Relaxed structures: amorphous In58Ga24Mg18 oxide

A learned potential made each cell by melting and quenching, and DFT then relaxed it at 0 K.

A cell of the glass, with its volume free (Ga10In24Mg7O58), relaxed in r2SCAN+rVV10:
99
Lattice="10.6967 0 0 0 10.6967 0 0 0 10.6967" pbc="T T T"
O 0.417 0.381 0.074
O 9.956 8.463 0.088
O 4.497 6.521 0.201
O 8.888 2.192 0.47
O 6.064 9.297 0.541
In 3.854 4.38 0.568
In 9.075 6.695 0.724
Mg 6.175 7.391 0.676
O 3.134 9.805 0.776
In 6.764 3.212 1.235
O 8.873 10.4 1.21
In 2.815 7.628 1.272
O 0.87 3.033 1.431
O 8.463 4.466 1.375
Mg 10.665 9.743 1.649
O 6.123 1.331 1.736
O 3.51 2.523 1.815
O 2.798 5.538 1.986
In 4.772 10.254 1.975
Ga 7.525 0.217 2.182
O 5.493 4.56 2.295
O 10.217 6.178 2.349
In 9.784 2.355 2.415
O 7.277 6.962 2.405
O 1.302 8.43 2.598
Ga 2.083 1.679 2.702
In 1.122 4.81 2.821
O 4.188 8.161 2.844
O 0.475 0.748 2.912
Mg 8.528 5.332 3.238
In 5.339 6.473 3.346
O 9.631 8.964 3.392
O 6.498 9.95 3.389
O 3.268 0.288 3.561
O 8.41 1.277 3.592
In 4.28 3.388 3.559
Ga 10.677 7.42 3.694
O 10.247 3.851 3.907
O 2.13 3.017 4.105
In 2.568 9.034 4.12
In 7.752 8.359 4.238
O 1.291 6.293 4.486
In 10.057 0.017 4.626
O 4.319 5.155 4.719
O 7.505 4.546 4.808
O 9.177 6.739 4.802
O 5.247 2.204 4.906
In 6.855 0.797 5.076
O 6.18 7.276 5.138
Ga 0.72 3.341 5.436
O 1.016 9.792 5.55
In 3.804 0.853 5.575
O 8.345 9.949 5.63
Ga 8.788 5.33 5.929
In 2.805 5.969 5.929
O 3.163 8.122 5.857
O 10.649 1.715 5.958
O 5.329 10.274 5.974
In 5.912 4.969 6.123
O 2.016 4.064 6.688
O 10.121 4.335 6.724
In 5.174 8.348 6.742
O 7.54 1.569 6.918
Mg 1.273 8.358 6.862
O 2.655 1.284 7.14
Mg 0.889 0.403 7.245
O 7.596 5.734 7.336
O 4.687 6.267 7.355
In 9.337 2.479 7.538
O 5.324 3.589 7.64
O 1.778 6.645 7.634
Mg 8.217 10.383 7.56
O 10.161 8.09 7.905
O 6.994 8.828 8.017
In 3.326 3.041 8.113
O 9.87 0.564 8.325
In 8.379 7.319 8.445
O 1.562 9.616 8.42
In 0.813 5.025 8.48
In 6.4 2.048 8.712
O 4.389 8.753 8.763
O 7.996 3.497 8.946
O 5.003 0.586 8.993
Mg 6.56 4.945 9.006
In 3.492 6.817 9.035
O 0.081 3.119 9.257
O 7.549 0.322 9.422
O 2.796 4.673 9.408
Ga 6.042 9.765 9.448
Ga 0.506 8.457 9.458
In 3.136 10.488 9.488
O 2.717 1.881 9.783
O 9.914 5.564 9.785
O 7.365 6.536 10.094
Ga 9.251 0.476 10.242
O 1.792 7.352 10.203
O 5.631 3.658 10.267
Ga 9.259 3.855 10.299
Ga 1.067 2.074 10.493

A cell of the glass, with its volume free (Ga10In24Mg8O59), relaxed in r2SCAN+rVV10:
101
Lattice="10.7747 0 0 0 10.7747 0 0 0 10.7747" pbc="T T T"
Mg 9.001 3.096 0.224
In 8.131 5.989 0.155
In 3.047 2.259 0.321
O 5.991 5.896 0.381
In 2.822 5.311 0.885
In 8.91 0.247 1.017
O 1.37 0.915 1.033
Ga 6.13 4.036 1.008
O 0.848 6.122 1.008
O 4.613 9.129 1.003
In 2.794 10.002 1.105
Ga 0.112 7.909 1.251
O 9.264 6.987 1.526
O 6.968 8.674 1.451
O 8.074 4.459 1.641
O 4.019 0.877 1.713
In 5.229 7.279 1.823
O 9.531 2.161 1.927
O 7.171 0.824 1.981
O 2.607 3.398 2.142
O 9.866 9.552 2.122
O 1.59 8.674 2.19
In 0.673 2.557 2.541
O 3.435 6.157 2.698
In 5.889 10.18 2.707
O 5.791 3.436 2.762
Mg 8.375 8.268 2.752
Mg 7.786 2.556 2.935
In 9.452 5.416 3.147
In 4.158 2.245 3.248
O 6.434 6.491 3.398
Mg 0.521 9.888 3.485
Mg 2.611 7.746 3.621
O 4.51 8.631 3.614
O 0.476 4.37 3.66
O 0.542 1.191 4.135
O 9.516 7.25 4.102
O 8.233 4.133 4.233
Mg 6.254 4.726 4.208
In 2.548 4.817 4.235
O 5.019 0.633 4.336
O 7.142 9.071 4.297
O 7.971 1.463 4.725
Ga 5.898 7.664 4.704
O 1.984 9.261 4.719
O 2.993 2.868 4.831
Ga 9.654 0.852 5.014
O 10.13 9.887 5.156
O 4.502 5.45 5.339
In 3.813 9.975 5.333
O 1.951 6.51 5.376
In 8.74 8.384 5.64
O 6.194 3.412 5.731
In 6.213 1.31 5.953
In 1.412 2.128 6.018
In 8.436 3.328 6.13
O 4.717 8.118 6.137
O 7.071 7.222 6.404
O 10.027 1.863 6.555
Ga 3.393 6.813 6.608
In 0.967 9.346 6.58
O 2.383 0.33 6.653
In 0.363 5.823 6.836
O 1.387 3.982 6.926
Ga 4.988 4.394 6.855
O 9.143 5.088 6.941
O 5.209 10.512 6.939
O 10.278 7.787 7.008
Ga 6.184 8.823 7.343
O 7.92 9.642 7.283
O 7.389 2 7.636
O 2.476 8.222 7.587
O 4.348 2.829 7.736
Ga 7.724 5.986 7.689
O 3.742 5.535 7.913
O 6.285 4.963 8.216
O 10.617 10.303 8.159
In 8.787 0.653 8.302
In 3.673 0.276 8.388
Mg 2.639 3.81 8.453
O 0.961 6.335 8.797
O 5.573 8.228 8.946
In 9.508 8.558 8.897
O 2.348 1.75 9.149
In 5.883 2.616 9.12
O 8.167 7.034 9.138
Mg 4.971 6.318 9.368
Ga 2.052 7.856 9.409
O 5.261 0.629 9.685
In 0.798 0.458 9.786
O 2.519 9.823 9.763
O 9.728 1.457 10.049
O 9.508 4.654 10.009
O 8.234 10.025 9.976
Ga 0.405 5.259 10.17
O 1.804 4.026 10.276
O 0.336 8.551 10.281
O 3.355 6.93 10.411
In 6.178 9.601 10.408
O 7.115 2.945 10.638
O 4.487 3.76 10.773

A cell of the glass, with its volume free (Ga10In24Mg7O58), relaxed in r2SCAN+rVV10:
99
Lattice="10.7373 0 0 0 10.7373 0 0 0 10.7373" pbc="T T T"
O 7.097 1.981 0.378
O 4.433 0.547 0.533
Ga 5.298 2.166 0.487
In 5.78 5.046 0.527
O 4.854 8.367 0.53
O 1.62 3.619 0.625
In 8.649 6.345 0.813
Ga 3.184 7.439 0.797
In 0.432 8.629 1.032
O 9.799 2.178 1.073
O 7.655 10.074 1.297
In 2.394 0.523 1.636
O 4.178 6.021 1.711
O 5.177 3.494 1.8
In 5.485 9.873 1.894
Ga 0.173 3.361 1.993
O 9.62 4.831 2.039
In 8.106 1.363 2.083
In 3.197 4.166 2.132
O 6.994 5.892 2.118
O 1.819 7.464 2.153
O 9.571 7.723 2.267
O 0.745 10.226 2.358
O 2.906 2.167 2.857
O 3.559 10.039 2.924
O 1.345 4.595 3.074
O 6.098 0.767 3.152
Ga 7.882 4.713 3.259
In 0.076 6.287 3.291
O 6.324 8.51 3.319
In 8.3 9.065 3.252
In 5.233 6.787 3.396
O 0.256 2.394 3.695
O 8.098 2.953 3.688
O 8.802 0.278 3.811
Mg 2.246 8.742 3.827
Mg 0.032 0.444 3.9
In 4.254 0.912 4.231
Ga 1.906 3.162 4.484
O 3.501 4.541 4.489
O 9.098 5.449 4.531
O 6.334 5.348 4.614
Mg 7.235 1.436 4.663
O 3.756 7.522 4.656
O 1.003 7.322 4.808
Mg 9.828 3.565 4.853
O 1.092 10.101 5.154
Ga 5.075 4.118 5.327
O 8.698 8.406 5.261
O 5.578 2.341 5.355
O 2.854 1.929 5.487
Mg 2.355 6.003 5.458
In 7.739 6.577 5.742
O 0.937 4.226 5.774
O 4.126 10.116 5.838
In 0.068 8.59 6.224
Ga 4.355 8.3 6.357
O 7.275 0.736 6.519
O 9.66 2.57 6.465
O 6.184 7.89 6.643
In 2.4 0.326 6.682
In 7.504 9.481 6.926
O 3.29 6.726 7.068
O 5.237 4.253 7.181
Ga 0.448 3.37 7.396
Ga 8.496 1.723 7.523
In 5.492 2.03 7.498
O 8.213 6.063 7.633
O 0.494 7.004 7.728
O 9.399 9.212 7.715
O 1.136 1.68 7.912
O 1.421 9.653 7.867
O 3.882 1.061 8.301
O 7.257 2.881 8.293
O 2.085 4.149 8.387
Mg 6.976 4.84 8.449
In 3.876 5.221 8.439
O 4.132 8.824 8.379
In 2.199 7.851 8.621
In 9.45 7.322 8.742
O 10.233 3.922 8.973
O 6.825 9.899 8.972
In 0.231 0.133 9.108
O 9.081 1.021 9.122
In 2.61 2.415 9.447
O 5.57 5.995 9.388
In 5.826 8.065 9.38
Mg 3.593 10.278 9.698
O 4.514 3.341 9.918
In 0.929 5.088 9.974
O 2.738 6.257 10.043
In 8.729 2.929 10.138
O 7.864 7.79 10.178
O 9.995 9.531 10.349
Ga 8.166 9.791 10.259
O 1.886 0.723 10.365
O 7.73 4.783 10.376
O 10.496 6.704 10.54
O 2.249 8.85 10.571

A cell of the glass, with its volume free (Ga10In24Mg8O59), relaxed in r2SCAN+rVV10:
101
Lattice="10.8614 0 0 0 10.8614 0 0 0 10.8614" pbc="T T T"
O 7.879 5.504 0.013
In 4.093 4.752 0.121
O 2.053 5.375 0.137
O 5.258 6.723 0.133
Mg 1.438 3.536 0.174
In 8.949 7.336 0.181
O 5.827 3.543 0.349
In 4.07 8.601 0.599
O 10.631 8.521 0.714
O 9.452 0.209 0.806
O 9.085 2.997 0.873
O 3.517 0.838 1.274
Mg 8.066 1.384 1.417
In 1.193 6.955 1.396
Ga 1.758 0.827 1.738
O 5.403 9.603 1.786
O 1.308 2.693 1.981
O 7.914 7.368 1.987
O 10.787 5.491 2.143
In 6.317 6.102 2.08
Mg 5.761 3.253 2.247
O 4.421 5.059 2.21
Mg 10.034 9.802 2.177
O 2.79 7.929 2.294
In 10.109 3.401 2.586
O 6.709 1.534 2.796
Mg 6.81 8.768 2.785
O 0.866 10.571 2.788
In 4.859 0.421 2.915
O 8.402 9.726 3.292
O 6.881 4.463 3.359
Mg 3.693 6.559 3.42
O 4.409 2.58 3.503
O 9.687 1.584 3.603
In 2.52 3.343 3.69
O 5.541 7.408 3.654
O 0.035 8.113 3.7
O 2.141 5.309 4.134
In 1.809 9.223 4.098
In 0.04 6.043 4.239
O 3.43 10.569 4.295
In 7.888 0.655 4.422
O 9.734 4.282 4.428
Ga 8.068 5.059 4.624
In 9.24 8.662 4.948
O 6.092 10.411 4.895
O 3.037 7.702 5.018
Ga 10.774 1.093 5.094
O 1.592 2.134 5.077
In 5.61 3.222 5.137
O 8.732 6.661 5.198
In 4.749 8.868 5.187
O 9.388 10.597 5.638
O 1.101 10.524 5.793
O 7.073 1.9 5.933
Ga 2.691 0.755 6.052
O 7.114 4.48 6.106
O 4.282 4.735 6.097
O 4.246 1.972 6.204
In 2.529 6.034 6.228
O 0.508 6.476 6.245
O 10.109 1.929 6.646
O 5.766 7.891 6.724
O 3.82 10.151 6.894
In 5.67 0.565 6.953
Mg 8.398 2.964 7.027
In 5.796 5.869 6.982
O 9.324 8.431 7.164
Mg 10.477 10.206 7.346
In 9.631 6.366 7.413
In 0.608 3.009 7.666
O 9.729 4.345 7.783
O 2.251 1.599 7.888
In 3.739 3.287 7.944
O 2.013 4.602 7.858
In 7.356 8.518 7.906
O 3.035 7.239 7.953
O 7.06 10.518 8.113
Ga 2.983 9.09 8.181
O 7.433 6.405 8.295
O 1.128 9.39 8.452
O 5.034 1.746 8.765
O 7.709 3.048 8.877
O 5.069 4.938 8.855
O 9.71 0.095 9.04
In 1.591 6.353 9.171
O 10.361 6.325 9.582
O 3.853 9.802 9.701
O 0.092 2.823 9.82
Ga 6.448 5.832 9.788
Ga 8.012 10.584 9.785
In 3.355 0.959 9.924
Ga 6.376 2.371 9.89
In 9.176 4.14 9.898
O 7.856 8.738 9.976
O 3.086 3.049 10.147
Ga 0.858 9.358 10.263
Ga 10.391 1.135 10.391
O 2.124 7.987 10.566
O 1.256 0.321 10.773
O 6.978 0.874 10.757

A cell of the glass, with its volume free (Ga10In24Mg7O58), relaxed in r2SCAN+rVV10:
99
Lattice="10.7879 0 0 0 10.7879 0 0 0 10.7879" pbc="T T T"
In 3.091 0.104 0.126
O 10.45 3.971 0.345
In 7.824 10.419 0.37
O 2.625 4.059 0.452
O 5.329 4.221 0.572
O 0.856 6.809 0.911
O 3.543 7.173 0.934
In 5.314 8.348 0.861
O 4.405 1.455 0.969
In 9.054 2.536 1.049
In 6.836 5.412 1.243
O 1.317 10.524 1.299
In 9.905 5.646 1.513
In 0.001 8.84 1.507
O 7.292 1.555 1.687
O 6.348 9.801 2.018
In 3.8 3.658 2.108
Ga 2.305 6.666 2.142
O 6.697 7.281 2.096
O 9.03 9.962 2.057
O 8.255 4.227 2.285
Mg 5.604 0.75 2.547
O 9.445 7.489 2.633
O 10.348 1.929 2.694
Ga 7.817 8.606 2.805
Ga 1.275 0.718 2.907
O 5.574 5.102 3.11
O 1.317 8.028 3.111
O 2.159 2.441 3.302
O 2.766 5.319 3.306
O 4.998 2.495 3.371
O 10.756 5.325 3.404
In 8.966 0.514 3.651
O 2.855 10.738 3.675
In 6.821 3.499 3.757
In 0.458 3.437 4.005
Ga 10.694 7.079 4.07
O 4.346 7.998 4.156
O 0.129 10.583 4.212
Ga 5.275 6.351 4.387
O 7.894 9.476 4.502
In 2.513 8.904 4.618
O 5.417 0.257 4.743
O 7.808 1.814 4.745
In 3.686 1.585 4.76
Ga 2.507 5.598 5.155
In 5.74 9.126 5.42
O 1.495 7.118 5.528
O 9.627 7.408 5.498
O 7.176 4.35 5.608
O 6.462 7.154 5.616
O 10.467 2.399 5.711
O 1.171 4.539 5.807
O 4.209 5.536 5.779
In 0.599 0.453 6.135
Ga 6.563 1.12 6.089
Mg 8.747 3.216 6.159
O 2.184 1.863 6.321
O 5.068 2.396 6.302
O 2.084 9.796 6.427
In 8.691 9.117 6.524
Mg 7.827 6.061 6.567
O 6.896 10.223 6.958
Ga 0.913 3.25 7.115
O 9.347 4.879 7.142
In 10.728 6.519 7.056
Ga 6.191 3.67 7.306
O 4.612 8.589 7.293
O 7.509 2.278 7.352
In 4.924 6.577 7.49
O 9.968 10.557 7.508
O 8.691 7.517 7.823
In 3.584 2.065 7.933
O 6.512 5.383 7.978
Ga 3.113 9.513 7.953
O 4.181 0.195 8.222
O 2.305 3.654 8.391
O 10.475 2.812 8.504
Mg 5.81 9.955 8.833
Mg 8.526 1.649 8.889
O 5.069 3.202 8.864
O 0.397 6.016 8.965
O 3.644 6.233 9.023
O 1.763 8.989 9.13
In 9.352 4.639 9.252
In 0.142 10.425 9.47
O 6.847 0.67 9.631
O 1.771 1.065 9.598
Mg 8.493 7.712 9.721
Mg 3.973 4.539 9.862
In 2.007 7.04 9.925
In 1.211 3.041 10.112
O 7.97 3.229 10.066
O 6.894 8.713 10.144
O 4.302 9.435 10.24
O 9.876 8.899 10.423
O 9.522 0.891 10.451
In 6.043 2.341 10.592
O 8.494 6.022 10.729

A cell of the glass, with its volume free (Ga10In24Mg8O59), relaxed in r2SCAN+rVV10:
101
Lattice="10.8784 0 0 0 10.8784 0 0 0 10.8784" pbc="T T T"
O 1.818 0.053 0.023
In 8.878 1.588 0.035
O 5.323 5.299 0.119
O 9.322 10.412 0.055
Ga 6.395 10.43 0.21
O 4.593 10.766 0.571
In 9.082 4.752 0.689
O 1.83 3.008 0.765
In 6.434 7.036 0.838
O 7.09 1.142 1.011
In 3.768 4.185 1.152
In 1.79 6.881 1.167
O 6.668 9.08 1.428
In 1.034 1.249 1.486
O 9.959 2.668 1.453
In 10.199 9.108 1.455
O 10.601 5.531 1.934
Mg 0.954 4.092 2.117
Ga 4.103 10.78 2.328
O 7.983 4.419 2.446
O 2.464 5.343 2.429
O 8.959 7.821 2.536
O 5.757 6.694 2.725
O 0.261 10.616 2.663
Ga 7.171 1.132 2.837
O 0.877 7.95 2.762
O 4.601 3.85 3.047
Ga 7.589 8.908 3.02
O 2.712 1.033 3.08
Ga 9.331 3.391 3.321
O 3.719 9.245 3.271
O 5.416 0.758 3.43
O 8.254 10.601 3.416
In 6.29 4.883 3.559
O 0.3 3.096 3.718
In 10.397 6.612 3.781
In 1.71 9.539 3.762
O 8.057 2.252 4.009
Mg 4.144 2.286 4.063
Mg 4.855 7.809 4.058
Mg 3.034 5.103 4.259
O 6.567 8.746 4.516
Mg 1.441 1.663 4.608
O 9.59 4.716 4.808
Mg 5.777 10.469 5.024
O 2.442 3.369 5.083
O 1.257 5.842 5.156
In 8.843 0.639 5.31
O 4.12 6.382 5.261
Ga 0.578 4.135 5.445
O 6.78 5.641 5.432
O 9.621 7.598 5.401
O 10.817 0.929 5.592
O 5.091 2.974 5.603
O 1.734 9.117 5.792
Mg 7.924 8.37 5.92
O 6.923 0.641 6.109
Ga 8.303 4.935 6.125
O 2.548 1.038 6.233
O 4.612 9.682 6.255
Ga 6.372 2.262 6.696
Ga 5.344 6.335 6.685
O 8.974 9.904 6.68
Ga 2.959 10.206 6.738
O 7.967 3.204 6.81
Mg 2.403 6.516 6.794
In 10.759 8.643 6.798
In 3.465 2.956 7.002
O 0.209 3.393 7.138
O 6.579 7.761 7.126
In 0.597 1.238 7.564
O 3.985 7.361 7.738
O 8.939 5.554 7.766
O 2.839 4.779 7.85
O 1.072 7.373 8.066
O 5.242 2.26 8.195
O 5.881 5.305 8.226
In 5.322 9.156 8.203
O 0.429 10.128 8.291
In 9.325 3.531 8.398
O 9.112 8.117 8.579
O 3.402 10.186 8.614
O 2.193 2.113 8.701
In 7.426 6.766 8.778
In 8.961 10.194 8.813
O 9.659 1.476 8.886
In 10.412 6.689 9.301
O 6.809 10.397 9.291
In 1.657 3.965 9.454
In 5.913 3.672 9.635
In 4.057 6.488 9.605
In 1.75 9.166 9.694
O 5.831 7.806 9.839
O 10.567 4.651 9.861
In 3.492 1.032 10.001
O 7.98 3.424 10.13
O 2.537 5.403 10.611
O 8.226 6.419 10.709
O 4.462 2.701 10.756
O 3.084 8.001 10.819
O 0.294 7.942 10.851
